Relaxed point defects in Ga2MgGeP4 (Pmn21)

Each is one defect in a periodic cell, named by the atoms that it adds and removes. Nearby atoms may have rearranged, and its site needn't be the most stable one. Unless it was free, the lattice is the bulk crystal's, which may come from another functional.

One P vacancy (Ga16Ge8Mg8P31, charge +3), relaxed in r2SCAN:
63
Lattice="7.8604 6.7176 -6.4142 7.8604 -6.7176 -6.4142 -7.8604 6.7176 -6.4142" pbc="T T T"
P 7.86 5.671 -16.719
Ga 5.891 4.528 -16.015
Ga 9.829 4.529 -16.014
P 7.861 1.364 -13.715
P 2.083 4.422 -13.652
P 5.81 4.448 -13.66
P 9.91 4.449 -13.66
P 2.044 11.187 -13.664
P 3.94 1.038 -13.506
P 11.782 1.036 -13.505
P 3.938 7.762 -13.517
Ga 1.983 2.215 -12.867
Ga 1.993 8.986 -12.884
Ga 5.84 2.264 -12.796
Ga 9.882 2.265 -12.796
Ge 3.942 5.528 -12.848
Mg 7.86 5.634 -12.845
Mg 0 12.37 -12.827
P 3.943 -1.3 -10.501
P 11.777 -1.299 -10.5
P -1.85 2.193 -10.491
P 1.853 2.188 -10.492
P 3.984 5.467 -10.507
P -1.925 9.01 -10.499
P 1.926 9.01 -10.499
P 5.978 2.288 -10.44
P 9.744 2.288 -10.441
P 7.859 -1.031 -10.348
P 7.861 5.698 -10.334
Ga 5.918 -2.251 -9.629
Ga 9.801 -2.249 -9.629
Mg 3.957 1.035 -9.633
Mg 11.766 1.037 -9.634
Ge 7.861 1.209 -9.645
Ga 5.967 4.494 -9.615
Ga 9.753 4.493 -9.613
Mg -3.938 7.802 -9.583
Mg 3.939 7.803 -9.582
Ge 0.001 1.16 -9.548
Ga -2.457 4.119 -9.482
Ga 2.457 4.116 -9.484
Ge 0 8.469 -9.52
P 7.86 -5.439 -7.294
P 7.86 1.331 -7.3
P 5.816 4.469 -7.251
P 5.778 -2.295 -7.238
P 0.001 1.284 -7.244
P -2.074 4.427 -7.24
P 2.075 4.425 -7.242
P 3.924 1.045 -7.103
Mg 7.86 -1.078 -6.843
Ga 5.877 -4.502 -6.452
Ga 5.868 2.269 -6.468
Mg 0.001 5.655 -6.499
Ge 3.919 -1.189 -6.434
Ga -1.979 2.218 -6.371
Ga 1.98 2.219 -6.371
Ge -3.95 5.536 -6.409
Ge 3.951 5.533 -6.409
P 3.875 -1.251 -4.093
P -1.88 2.265 -4.017
P 1.88 2.266 -4.016
Ge 0 1.194 -3.206

One P vacancy (Ga16Ge8Mg8P31, charge -3), relaxed in r2SCAN:
63
Lattice="7.8604 6.7176 -6.4142 7.8604 -6.7176 -6.4142 -7.8604 6.7176 -6.4142" pbc="T T T"
P 7.859 5.671 -16.76
Ga 5.944 4.492 -16.026
Ga 9.776 4.492 -16.026
P 7.859 1.269 -13.683
P 2.069 11.194 -13.671
P 2.051 4.421 -13.642
P 5.905 4.608 -13.632
P 9.818 4.607 -13.632
P 4 1.045 -13.518
P 11.723 1.049 -13.518
P 3.836 7.748 -13.518
Mg 7.86 6.397 -13.034
Ga 2.003 2.212 -12.801
Ga 5.913 2.345 -12.847
Ga 9.807 2.344 -12.846
Ge 3.905 5.541 -12.838
Mg 0.001 5.641 -12.823
Ga 1.964 8.974 -12.831
P 3.932 -1.293 -10.495
P 11.789 -1.293 -10.497
P -1.848 2.216 -10.456
P 1.85 2.216 -10.456
P 5.986 2.307 -10.461
P 9.735 2.307 -10.46
P 3.915 5.443 -10.487
P 7.861 5.746 -10.431
P -1.876 8.992 -10.444
P 1.877 8.992 -10.444
P 7.862 -1.029 -10.317
P 0 5.655 -10.292
Ga 5.936 4.53 -9.651
Ga 9.785 4.53 -9.651
Ga 5.905 -2.258 -9.603
Ga 9.818 -2.259 -9.603
Mg 3.924 1.092 -9.635
Mg 11.798 1.092 -9.636
Ge 7.861 1.212 -9.631
Ga -1.962 4.396 -9.606
Ga 1.963 4.397 -9.605
Mg 3.944 7.812 -9.629
Ge 0 7.898 -9.618
Ge 0.001 1.159 -9.3
P 7.861 -5.437 -7.275
P 7.861 1.295 -7.291
P 5.791 4.477 -7.258
P 5.809 -2.293 -7.229
P -2.006 4.233 -7.23
P 2.008 4.232 -7.229
P 4.023 1.034 -7.103
Ga -1.802 1.873 -6.476
Ga 1.802 1.877 -6.474
Mg 0.001 5.554 -6.461
Ga 5.86 -4.503 -6.386
Ge 3.956 -1.174 -6.424
Ga 5.898 2.257 -6.417
Ge -3.831 5.459 -6.428
Ge 3.832 5.463 -6.43
Mg 7.86 5.652 -6.42
P 3.946 -1.275 -4.073
P -1.883 2.284 -4.022
P 1.887 2.283 -4.021
Mg 3.919 1.093 -3.215
Ge 0.001 1.231 -3.185

One P vacancy (Ga16Ge8Mg8P31, charge +1), loosely relaxed in r2SCAN:
63
Lattice="7.8604 6.7176 -6.4142 7.8604 -6.7176 -6.4142 -7.8604 6.7176 -6.4142" pbc="T T T"
P 7.912 5.726 -16.687
Mg 4.016 7.81 -16.064
Ga 9.792 4.446 -16.036
Ga 5.955 4.521 -16.026
P 7.875 1.288 -13.689
P 9.904 4.426 -13.659
P 2.026 4.502 -13.664
P 5.804 4.454 -13.652
P 2.027 11.153 -13.669
P 3.991 1.022 -13.486
P 11.818 1.041 -13.491
P 3.928 7.757 -13.525
Ga 2.035 2.223 -13.386
Mg 7.868 5.667 -12.878
Ga 9.86 2.239 -12.807
Ga 5.927 2.281 -12.792
Ge 3.935 5.534 -12.839
Ga 1.972 8.95 -12.831
Mg 0.01 12.334 -12.774
P 11.796 -1.289 -10.468
P 3.887 -1.248 -10.486
P 3.911 5.342 -10.497
P -1.853 9.009 -10.452
P 1.895 8.957 -10.457
P -1.693 2.236 -10.424
P 5.898 2.248 -10.421
P 9.727 2.249 -10.435
P 7.82 -1.044 -10.32
P -0.034 5.659 -10.304
P 7.845 5.66 -10.345
Mg 3.683 1.138 -9.663
Ga 5.871 -2.234 -9.613
Ga 9.777 -2.207 -9.646
Ge 7.822 1.178 -9.608
Ge 0.382 1.32 -9.634
Ga -1.98 4.42 -9.616
Ga 5.932 4.456 -9.593
Ga 9.794 4.466 -9.631
Mg -3.895 7.784 -9.642
Mg 3.921 7.75 -9.604
Ge 0.009 7.929 -9.61
Ga 1.935 4.704 -9.469
P 7.828 -5.477 -7.312
P 0.021 1.311 -7.277
P 7.844 1.28 -7.279
P 5.79 -2.265 -7.247
P -2.082 4.439 -7.242
P 2.049 4.447 -7.159
P 5.818 4.452 -7.227
P 3.896 1.051 -7.12
Ga 5.896 -4.443 -6.362
Ge 3.906 -1.195 -6.427
Mg 7.812 -1.067 -6.413
Ga -1.976 2.239 -6.413
Ga 5.862 2.242 -6.42
Ge -3.965 5.486 -6.405
Ge 3.957 5.534 -6.382
Mg -0.045 5.649 -6.425
Ga 1.961 2.211 -6.34
P 3.923 -1.298 -4.085
P -1.925 2.268 -4.043
P 1.868 2.268 -3.972
Ge -0.044 1.172 -3.239

One P vacancy (Ga16Ge8Mg8P31, charge -1), loosely relaxed in r2SCAN:
63
Lattice="7.8604 6.7176 -6.4142 7.8604 -6.7176 -6.4142 -7.8604 6.7176 -6.4142" pbc="T T T"
P 7.861 5.582 -16.837
Ga 5.939 4.46 -16.057
Ga 9.785 4.462 -16.058
P 7.861 1.295 -13.72
P 5.904 4.579 -13.659
P 9.822 4.578 -13.66
P 2.084 11.187 -13.693
P 2.067 4.435 -13.638
P 3.985 1.056 -13.516
P 11.736 1.054 -13.518
P 4.007 7.761 -13.519
Mg 7.864 6.237 -13.044
Ga 1.999 2.221 -12.789
Ga 5.928 2.33 -12.844
Ga 9.795 2.329 -12.845
Ge 3.945 5.529 -12.835
Mg 0.001 5.635 -12.828
Ga 2.021 8.987 -12.839
P 3.939 -1.3 -10.495
P 11.784 -1.301 -10.493
P 5.983 2.281 -10.46
P 9.738 2.281 -10.46
P 3.919 5.406 -10.496
P -1.891 8.963 -10.463
P 1.893 8.963 -10.462
P -1.835 2.198 -10.448
P 1.831 2.197 -10.443
P 7.861 5.731 -10.426
P 7.862 -1.031 -10.316
P 0.001 5.641 -10.307
Mg 3.909 1.084 -9.652
Mg 11.811 1.083 -9.655
Ga 5.933 4.499 -9.661
Ga 9.789 4.5 -9.663
Ge 0.001 7.886 -9.65
Ga 5.917 -2.227 -9.595
Ga 9.806 -2.229 -9.593
Ge 7.861 1.205 -9.63
Ga -1.945 4.387 -9.634
Ga 1.945 4.387 -9.631
Mg -3.918 7.758 -9.625
Mg 3.919 7.757 -9.626
Ge -0.005 1.032 -9.409
P 7.862 1.288 -7.285
P 5.777 4.469 -7.278
P 7.86 -5.438 -7.249
P 5.796 -2.282 -7.226
P 1.995 4.346 -7.239
P -1.993 4.352 -7.241
P 3.854 1.045 -7.104
Mg 7.861 5.619 -6.473
Ga 5.86 -4.497 -6.379
Ge 3.919 -1.187 -6.423
Ga 5.84 2.268 -6.426
Ge -3.866 5.502 -6.42
Ge 3.866 5.499 -6.418
Mg 0.003 5.648 -6.443
Ga -1.835 2.161 -6.296
Ga 1.821 2.15 -6.297
P 3.943 -1.31 -4.084
P -1.882 2.276 -3.949
P 1.884 2.276 -3.948
Ge 0.002 1.189 -3.141

One P vacancy (Ga16Ge8Mg8P31, charge +2, atomic moments summing to 0.5 μB), loosely relaxed in r2SCAN:
63
Lattice="7.8604 6.7176 -6.4142 7.8604 -6.7176 -6.4142 -7.8604 6.7176 -6.4142" pbc="T T T"
P 7.86 5.686 -16.726
Ga 5.918 4.496 -16.03
Ga 9.803 4.496 -16.03
P 7.86 1.316 -13.76
P 5.817 4.44 -13.672
P 9.905 4.44 -13.672
P 2.054 11.175 -13.665
P 2.056 4.455 -13.633
P 3.938 1.046 -13.514
P 11.783 1.047 -13.514
P 3.945 7.758 -13.532
Ga 1.986 2.234 -12.869
Ge 3.954 5.524 -12.853
Mg 7.861 5.634 -12.853
Ga 5.88 2.243 -12.83
Ga 9.84 2.244 -12.83
Ga 2.01 8.978 -12.842
P 3.933 -1.301 -10.491
P 11.788 -1.301 -10.492
P -1.848 2.221 -10.488
P 1.849 2.219 -10.488
P 5.985 2.285 -10.459
P 9.736 2.285 -10.459
P 3.991 5.482 -10.509
P -1.902 9.022 -10.487
P 1.903 9.022 -10.487
P 7.861 -1.026 -10.338
P 7.86 5.699 -10.335
Ge 0 8.007 -9.679
Ga 5.928 -2.225 -9.613
Ga 9.793 -2.225 -9.613
Mg 3.955 1.048 -9.646
Mg 11.767 1.048 -9.647
Ge 0 1.17 -9.553
Ge 7.86 1.204 -9.629
Ga 5.962 4.486 -9.615
Ga 9.759 4.486 -9.616
Mg -3.919 7.837 -9.61
Mg 3.92 7.837 -9.61
Ga -2.423 4.17 -9.487
Ga 2.423 4.169 -9.487
P 7.861 -5.438 -7.289
P 7.861 1.344 -7.288
P 5.807 4.457 -7.25
P 5.804 -2.263 -7.218
P 0 1.294 -7.244
P -2.069 4.441 -7.233
P 2.07 4.441 -7.234
P 3.916 1.041 -7.117
Mg 7.86 -1.027 -6.609
Ga 5.875 -4.484 -6.454
Mg 0.001 5.685 -6.468
Ge 3.907 -1.192 -6.439
Ga -1.985 2.229 -6.373
Ga 1.985 2.229 -6.372
Ga 5.851 2.26 -6.427
Ge -3.952 5.543 -6.404
Ge 3.953 5.544 -6.404
Mg 7.861 5.64 -6.422
P 3.869 -1.235 -4.095
P -1.875 2.285 -4.011
P 1.875 2.285 -4.01
Ge 0 1.199 -3.204

One P vacancy (Ga16Ge8Mg8P31, charge -2, atomic moments summing to 0.5 μB), relaxed in r2SCAN:
63
Lattice="7.8604 6.7176 -6.4142 7.8604 -6.7176 -6.4142 -7.8604 6.7176 -6.4142" pbc="T T T"
P 7.861 5.626 -16.807
Ga 5.944 4.477 -16.042
Ga 9.778 4.478 -16.042
P 7.86 1.283 -13.702
P 2.079 11.19 -13.683
P 2.06 4.424 -13.641
P 5.908 4.603 -13.645
P 9.814 4.603 -13.645
P 3.994 1.05 -13.516
P 11.727 1.05 -13.516
P 3.914 7.756 -13.519
Mg 7.861 6.351 -13.036
Ga 2 2.213 -12.795
Ga 5.923 2.343 -12.847
Ga 9.799 2.343 -12.848
Ge 3.924 5.536 -12.839
Mg 0.001 5.634 -12.824
Ga 1.989 8.979 -12.837
P 3.933 -1.295 -10.495
P 11.788 -1.296 -10.495
P 5.987 2.295 -10.462
P 9.735 2.296 -10.462
P 3.914 5.423 -10.494
P -1.885 8.977 -10.453
P 1.887 8.978 -10.454
P -1.841 2.207 -10.45
P 1.84 2.206 -10.448
P 7.861 5.741 -10.427
P 7.861 -1.032 -10.317
P 0.001 5.65 -10.298
Ga 5.933 4.516 -9.658
Ga 9.788 4.517 -9.659
Ga 5.909 -2.243 -9.601
Ga 9.813 -2.244 -9.601
Mg 3.919 1.089 -9.644
Mg 11.803 1.089 -9.645
Ge 7.861 1.207 -9.632
Ga -1.952 4.392 -9.615
Ga 1.952 4.391 -9.614
Mg 3.931 7.782 -9.626
Ge 0.002 7.895 -9.634
Ge -0.001 1.092 -9.362
P 7.86 -5.44 -7.261
P 7.86 1.288 -7.289
P 5.782 4.472 -7.27
P 5.801 -2.293 -7.228
P -1.997 4.286 -7.231
P 1.998 4.285 -7.231
P 3.947 1.039 -7.103
Mg 0.001 5.601 -6.453
Mg 7.861 5.631 -6.453
Ga 5.86 -4.504 -6.382
Ge 3.938 -1.181 -6.425
Ga -1.81 2.007 -6.377
Ga 1.809 2.007 -6.376
Ga 5.872 2.261 -6.422
Ge -3.844 5.478 -6.424
Ge 3.845 5.478 -6.424
P 3.947 -1.294 -4.08
P -1.886 2.28 -3.983
P 1.888 2.279 -3.982
Mg 3.932 1.064 -3.211
Ge 0.001 1.212 -3.161

One Mg vacancy (Ga16Ge8Mg7P32, charge -2), relaxed in r2SCAN:
63
Lattice="7.8604 6.7176 -6.4142 7.8604 -6.7176 -6.4142 -7.8604 6.7176 -6.4142" pbc="T T T"
P 7.861 5.674 -16.724
Ga 5.896 4.466 -16.034
Ga 9.826 4.466 -16.034
P 7.86 1.062 -13.651
P 2.057 4.45 -13.673
P 5.815 4.424 -13.655
P 9.907 4.424 -13.655
P 2.059 11.166 -13.66
P 3.935 1.032 -13.511
P 11.788 1.032 -13.51
P 3.943 7.766 -13.522
Ga 5.951 2.185 -12.853
Ga 9.771 2.186 -12.852
Ga 1.992 2.249 -12.822
Ge 3.935 5.525 -12.828
Mg 7.861 5.648 -12.848
Ga 1.983 8.959 -12.825
P 3.942 -1.295 -10.509
P 11.78 -1.294 -10.509
P 7.862 -1.032 -10.494
P 6 2.255 -10.461
P 9.721 2.254 -10.46
P 3.92 5.423 -10.485
P -1.878 2.289 -10.439
P 1.88 2.288 -10.439
P -1.87 8.976 -10.445
P 1.871 8.976 -10.444
P 0.001 5.681 -10.33
P 7.861 5.675 -10.31
Ga 5.978 -2.2 -9.655
Ga 9.745 -2.201 -9.655
Mg 3.937 1.069 -9.645
Ge 7.861 1.118 -9.634
Mg 11.785 1.07 -9.645
Ge 0.002 1.198 -9.618
Ga 5.906 4.455 -9.622
Ga 9.816 4.455 -9.622
Mg 3.94 7.795 -9.626
Ge 0.001 7.9 -9.555
Ga -1.93 4.49 -9.528
Ga 1.932 4.49 -9.529
P 7.861 -5.427 -7.291
P 5.806 -2.267 -7.259
P 0.001 1.297 -7.282
P 7.861 1.286 -7.287
P 5.804 4.449 -7.245
P -1.89 4.565 -7.164
P 1.892 4.563 -7.166
P 3.92 1.048 -7.108
Ga 5.87 -4.468 -6.407
Ge 3.927 -1.193 -6.413
Mg 7.861 -1.076 -6.43
Ga 5.88 2.241 -6.411
Ga -1.974 2.339 -6.444
Ga 1.977 2.338 -6.444
Ge -3.872 5.493 -6.445
Ge 3.874 5.493 -6.445
Mg 7.862 5.642 -6.43
P 3.942 -1.295 -4.071
P -1.88 2.285 -4.048
P 1.882 2.284 -4.048
Mg 3.922 1.077 -3.213
Ge 0.001 1.205 -3.223

One Mg vacancy (Ga16Ge8Mg7P32, charge -1, atomic moments summing to 0.5 μB), relaxed in r2SCAN:
63
Lattice="7.8604 6.7176 -6.4142 7.8604 -6.7176 -6.4142 -7.8604 6.7176 -6.4142" pbc="T T T"
P 7.861 5.679 -16.723
Ga 5.902 4.467 -16.039
Ga 9.821 4.468 -16.039
P 7.863 1.176 -13.696
P 5.837 4.401 -13.66
P 9.887 4.403 -13.66
P 2.062 4.462 -13.677
P 2.056 11.149 -13.657
P 3.907 1.02 -13.517
P 11.816 1.022 -13.517
P 3.973 7.77 -13.518
Ga 5.881 2.163 -12.814
Ga 9.841 2.166 -12.814
Ga 1.98 2.261 -12.819
Ge 3.952 5.512 -12.828
Mg 7.861 5.646 -12.831
Ga 1.992 8.938 -12.828
P 3.938 -1.298 -10.509
P 11.784 -1.299 -10.508
P 7.861 -1.026 -10.506
P 3.928 5.421 -10.49
P 5.996 2.249 -10.442
P 9.727 2.249 -10.441
P -1.878 2.29 -10.439
P 1.88 2.289 -10.439
P -1.879 8.974 -10.445
P 1.882 8.974 -10.445
P 0.001 5.654 -10.333
P 7.861 5.677 -10.302
Ga 5.976 -2.192 -9.657
Ga 9.745 -2.191 -9.657
Mg 3.927 1.065 -9.637
Ge 7.862 1.115 -9.628
Mg 11.796 1.065 -9.638
Ge 0.001 1.203 -9.617
Ga 5.908 4.459 -9.619
Ga 9.815 4.459 -9.619
Mg 3.951 7.793 -9.633
Ge 0.002 7.876 -9.623
Ga -1.943 4.489 -9.535
Ga 1.945 4.489 -9.538
P 7.861 -5.424 -7.288
P 5.8 -2.254 -7.263
P 0 1.3 -7.28
P 7.861 1.286 -7.286
P 5.806 4.432 -7.243
P -1.886 4.595 -7.175
P 1.891 4.594 -7.178
P 3.888 1.054 -7.104
Ga 5.882 -4.456 -6.405
Ge 3.911 -1.205 -6.413
Mg 7.861 -1.076 -6.437
Ga 5.869 2.221 -6.414
Ga -1.953 2.349 -6.429
Ga 1.951 2.348 -6.427
Ge -3.885 5.482 -6.441
Ge 3.888 5.484 -6.44
Mg 7.861 5.638 -6.431
P 3.935 -1.298 -4.075
P -1.876 2.294 -4.045
P 1.878 2.293 -4.044
Mg 3.912 1.075 -3.219
Ge 0.001 1.211 -3.218

One Ga vacancy (Ga15Ge8Mg8P32, charge -3), relaxed in r2SCAN:
63
Lattice="7.8604 6.7176 -6.4142 7.8604 -6.7176 -6.4142 -7.8604 6.7176 -6.4142" pbc="T T T"
P 7.865 5.719 -16.738
Ga 9.811 4.498 -16.064
Ga 5.934 4.487 -16.025
P 7.87 1.299 -13.707
P 5.809 4.434 -13.65
P 9.925 4.457 -13.671
P 2.117 4.198 -13.606
P 2.086 11.208 -13.644
P 11.775 1.034 -13.526
P 3.935 7.777 -13.508
P 3.848 1.058 -13.406
Ga 5.815 2.178 -12.873
Mg 0.133 5.515 -12.883
Ge 3.853 5.491 -12.89
Mg 0.072 12.581 -12.882
Ga 9.844 2.248 -12.83
Mg 7.854 5.614 -12.823
Ga 1.977 8.986 -12.848
P 1.778 2.295 -10.634
P 3.945 -1.278 -10.518
P 11.789 -1.297 -10.481
P -1.897 2.247 -10.462
P 5.965 2.265 -10.462
P 3.918 5.413 -10.518
P 1.856 8.99 -10.459
P 9.724 2.273 -10.444
P -1.918 8.985 -10.447
P 7.856 -1.048 -10.312
P 0.025 5.667 -10.328
P 7.856 5.677 -10.303
Mg 3.797 1.14 -9.767
Ga -1.937 4.461 -9.652
Ga 5.893 -2.243 -9.595
Mg 11.781 1.07 -9.618
Ge 7.831 1.186 -9.616
Ge 0.055 1.256 -9.597
Ga 1.96 4.364 -9.625
Ga 5.904 4.469 -9.623
Ga 9.816 4.492 -9.605
Mg 3.911 7.766 -9.649
Ge -0.026 7.896 -9.634
Ga 9.818 -2.254 -9.503
Mg -3.979 7.826 -9.483
P 7.979 -5.21 -7.285
P 7.861 1.233 -7.269
P -1.991 4.406 -7.27
P 5.81 -2.276 -7.216
P 3.923 1.072 -7.162
P 0 1.248 -7.25
P 2.075 4.44 -7.234
P 5.875 4.492 -7.23
Ga 5.923 -4.534 -6.453
Ge -3.831 5.575 -6.466
Ge 3.944 -1.155 -6.427
Ga -1.969 2.234 -6.41
Ga 1.969 2.24 -6.381
Ga 5.886 2.26 -6.422
Ge 3.949 5.521 -6.406
Mg 0.023 5.648 -6.431
P 3.933 -1.239 -4.076
P -1.911 2.277 -4.046
P 1.835 2.266 -4.021
Ge -0.062 1.204 -3.129

One Ga vacancy (Ga15Ge8Mg8P32, charge -2, atomic moments summing to 0.5 μB), loosely relaxed in r2SCAN:
63
Lattice="7.8604 6.7176 -6.4142 7.8604 -6.7176 -6.4142 -7.8604 6.7176 -6.4142" pbc="T T T"
P 7.862 5.725 -16.737
Ga 9.804 4.504 -16.059
Ga 5.94 4.486 -16.03
P 7.899 1.272 -13.699
P 5.827 4.416 -13.651
P 9.915 4.464 -13.668
P 2.029 4.285 -13.647
P 2.067 11.207 -13.644
P 11.797 1.033 -13.522
P 3.909 1.088 -13.472
P 3.902 7.723 -13.517
Ga 5.873 2.171 -12.858
Mg 0.073 12.587 -12.87
Ga 9.86 2.25 -12.83
Ge 3.89 5.435 -12.848
Mg 0.025 5.544 -12.823
Mg 7.852 5.644 -12.824
Ga 1.973 8.979 -12.834
P 1.797 2.292 -10.645
P 3.933 -1.258 -10.507
P 11.796 -1.296 -10.482
P -1.891 2.251 -10.465
P 5.979 2.258 -10.456
P 3.923 5.398 -10.496
P 1.866 8.995 -10.452
P 9.733 2.279 -10.446
P -1.896 8.989 -10.45
P 7.86 -1.057 -10.301
P 0.02 5.661 -10.292
P 7.853 5.689 -10.298
Mg 3.812 1.151 -9.732
Ga 9.825 -2.29 -9.583
Ga 5.883 -2.244 -9.611
Mg 11.785 1.071 -9.628
Ge 7.85 1.185 -9.614
Ge 0.057 1.263 -9.609
Ga 1.963 4.352 -9.612
Ga -1.952 4.459 -9.641
Ga 5.919 4.464 -9.614
Ga 9.809 4.494 -9.605
Mg 3.911 7.764 -9.642
Ge -0.012 7.899 -9.626
Mg -3.952 7.813 -9.544
P 8.03 -5.175 -7.289
P 7.866 1.236 -7.267
P -0.01 1.278 -7.264
P -2.057 4.412 -7.259
P 5.78 -2.283 -7.234
P 3.928 1.076 -7.153
P 2.074 4.439 -7.227
P 5.883 4.5 -7.225
Ga 5.94 -4.529 -6.454
Ge 3.93 -1.154 -6.424
Ga -2 2.213 -6.407
Ga 1.971 2.24 -6.396
Ga 5.893 2.261 -6.417
Ge 3.951 5.519 -6.409
Ge -3.882 5.594 -6.445
Mg 0.002 5.617 -6.431
P 3.927 -1.256 -4.08
P 1.844 2.237 -4.041
P -1.917 2.272 -4.048
Ge -0.06 1.212 -3.137

One Ge vacancy (Ga16Ge7Mg8P32, charge -4), relaxed in r2SCAN:
63
Lattice="7.8604 6.7176 -6.4142 7.8604 -6.7176 -6.4142 -7.8604 6.7176 -6.4142" pbc="T T T"
P 7.862 5.761 -16.577
Ga 6.04 4.444 -16.112
Ga 9.686 4.446 -16.11
Mg 4.07 7.856 -16.093
P 7.861 1.281 -13.715
P 5.819 4.445 -13.688
P 9.905 4.445 -13.687
P 2.062 4.474 -13.66
P 2.016 11.189 -13.655
P 3.936 1.043 -13.517
P 11.788 1.044 -13.518
P 3.985 7.781 -13.525
Mg 7.862 5.826 -13.011
Ga 5.881 2.256 -12.824
Ga 9.842 2.255 -12.824
Ge 3.953 5.543 -12.839
Mg 0.002 5.627 -12.786
Ga 2.013 8.954 -12.844
Ga 2.019 2.297 -12.692
Mg 0.002 12.412 -12.641
P 3.88 -1.28 -10.493
P 11.844 -1.28 -10.492
P 3.958 5.462 -10.497
P -1.906 8.916 -10.471
P 1.911 8.917 -10.469
P -1.719 2.194 -10.432
P 1.724 2.194 -10.43
P 5.97 2.252 -10.434
P 9.755 2.25 -10.434
P 7.863 5.693 -10.382
P 7.862 -1.048 -10.348
P 0.001 5.624 -10.264
Mg 3.796 1.138 -9.679
Ga -2.001 4.326 -9.68
Ga 2.004 4.326 -9.681
Ge 0.003 7.863 -9.661
Ga 5.875 -2.211 -9.615
Ga 9.848 -2.212 -9.616
Ge 7.862 1.18 -9.632
Ga 5.932 4.489 -9.636
Ga 9.793 4.488 -9.637
Mg 3.958 7.788 -9.615
P 0.001 1.407 -7.48
P 7.863 1.273 -7.289
P -2.079 4.411 -7.262
P 2.083 4.409 -7.263
P 7.863 -5.396 -7.236
P 5.801 -2.243 -7.245
P 5.847 4.472 -7.241
P 3.88 1.065 -7.111
Mg 0.003 5.6 -6.498
Ge 3.911 -1.173 -6.425
Ga -1.842 2.204 -6.368
Ga 1.846 2.203 -6.368
Ga 5.852 2.237 -6.432
Ge -3.921 5.522 -6.42
Ge 3.925 5.523 -6.419
Ga 5.846 -4.422 -6.28
P 3.906 -1.255 -4.084
P -1.868 2.297 -3.984
P 1.873 2.296 -3.984
Mg 3.908 1.07 -3.201
Ge 0.003 1.192 -3.141

One Ge vacancy (Ga16Ge7Mg8P32, charge -3, atomic moments summing to 0.5 μB), loosely relaxed in r2SCAN:
63
Lattice="7.8604 6.7176 -6.4142 7.8604 -6.7176 -6.4142 -7.8604 6.7176 -6.4142" pbc="T T T"
P 7.862 5.71 -16.58
Ga 6.022 4.418 -16.104
Ga 9.703 4.419 -16.104
Mg 4.196 7.839 -16.088
P 7.862 1.291 -13.702
P 5.814 4.44 -13.684
P 9.911 4.44 -13.685
P 2.05 4.489 -13.668
P 2.02 11.185 -13.658
P 3.908 1.065 -13.477
P 11.816 1.066 -13.477
P 3.993 7.781 -13.53
Mg 7.863 5.821 -13.046
Ga 5.878 2.263 -12.806
Ga 9.846 2.264 -12.805
Ge 3.951 5.539 -12.845
Mg 0.002 5.658 -12.799
Ga 2.018 8.956 -12.847
Ga 1.944 2.306 -12.75
Mg 0.002 12.369 -12.643
P 3.872 -1.276 -10.494
P 11.853 -1.276 -10.493
P -1.498 2.246 -10.458
P 1.503 2.246 -10.458
P 3.936 5.409 -10.499
P -1.93 8.906 -10.47
P 1.933 8.906 -10.467
P 5.937 2.235 -10.42
P 9.788 2.234 -10.418
P 7.863 5.684 -10.405
P 7.862 -1.057 -10.344
P 0.002 5.69 -10.272
Mg 3.67 1.121 -9.674
Ga -1.932 4.387 -9.657
Ga 1.936 4.388 -9.658
Ga 5.874 -2.211 -9.621
Ga 9.85 -2.211 -9.622
Ge 7.862 1.168 -9.625
Ga 5.937 4.473 -9.635
Ga 9.788 4.473 -9.635
Mg -3.956 7.749 -9.59
Mg 3.96 7.75 -9.591
Ge 0.001 7.916 -9.645
P 0.002 1.422 -7.462
P 7.862 -5.446 -7.277
P 5.813 -2.228 -7.252
P 7.863 1.291 -7.289
P -2.075 4.42 -7.25
P 2.08 4.419 -7.251
P 5.843 4.468 -7.244
P 3.871 1.064 -7.116
Mg 0.003 5.612 -6.484
Ge 3.912 -1.177 -6.43
Ga -1.848 2.207 -6.359
Ga 1.852 2.207 -6.358
Ga 5.846 2.238 -6.435
Ge -3.931 5.528 -6.418
Ge 3.934 5.529 -6.417
Ga 5.92 -4.412 -6.335
P 3.929 -1.31 -4.084
P -1.884 2.288 -3.983
P 1.888 2.287 -3.981
Ge 0.002 1.184 -3.185

One interstitial P atom (Ga16Ge8Mg8P33, charge +1), loosely relaxed in r2SCAN:
65
Lattice="7.8604 6.7176 -6.4142 7.8604 -6.7176 -6.4142 -7.8604 6.7176 -6.4142" pbc="T T T"
P 7.84 5.694 -16.721
Ga 9.77 4.465 -16.043
Ga 5.865 4.58 -16.034
Mg 3.944 7.844 -16.039
P 7.862 1.234 -13.759
P 5.827 4.426 -13.679
P 9.885 4.453 -13.677
P 2.085 11.142 -13.653
P 3.957 1.038 -13.539
P 11.8 1.041 -13.505
P 3.964 7.75 -13.507
P 2.048 4.476 -13.266
Ga 5.907 2.223 -12.852
Ga 9.837 2.247 -12.881
Ga 1.998 2.131 -12.757
Mg 7.858 5.625 -12.823
Ga 2.041 8.949 -12.791
Mg 0.029 12.335 -12.825
Ge 4.081 5.559 -12.721
P 1.415 5.629 -11.322
P -0.666 5.995 -10.841
P 3.914 -1.35 -10.53
P 11.728 -1.215 -10.476
P 6.005 2.283 -10.477
P 9.767 2.286 -10.504
P 1.997 2.042 -10.416
P -1.813 2.25 -10.429
P 4.231 5.445 -10.401
P 1.856 8.965 -10.441
P -1.954 9.137 -10.446
P 7.971 5.677 -10.307
P 7.805 -1.021 -10.218
Ge 7.888 1.278 -9.661
Ga 2.368 4.207 -9.679
Ge -0.115 8.007 -9.697
Ga 5.829 -2.335 -9.641
Ga 9.751 -2.191 -9.602
Mg 4.065 0.952 -9.58
Ge 0.042 1.171 -9.566
Ga -1.99 4.435 -9.634
Ga 6.125 4.454 -9.566
Ga 9.841 4.46 -9.599
Mg 3.925 7.791 -9.603
P 7.881 1.479 -7.353
P 7.874 -5.456 -7.268
P 5.704 -2.379 -7.282
P -2.015 4.45 -7.261
P 2.051 4.438 -7.326
P 0.031 1.274 -7.243
P 5.816 4.463 -7.211
Mg 7.645 -0.926 -7.088
P 3.957 1.023 -7.066
Ga 5.901 -4.534 -6.373
Ge 3.901 -1.216 -6.39
Ga -1.952 2.245 -6.42
Ga 2.006 2.262 -6.393
Ga 5.866 2.276 -6.384
Ge -3.908 5.52 -6.442
Ge 3.907 5.534 -6.428
Mg 0.024 5.62 -6.393
P 3.906 -1.286 -4.061
P -1.858 2.215 -4.049
P 1.885 2.309 -3.983
Mg 3.942 1.081 -3.233
Ge 0.025 1.179 -3.185
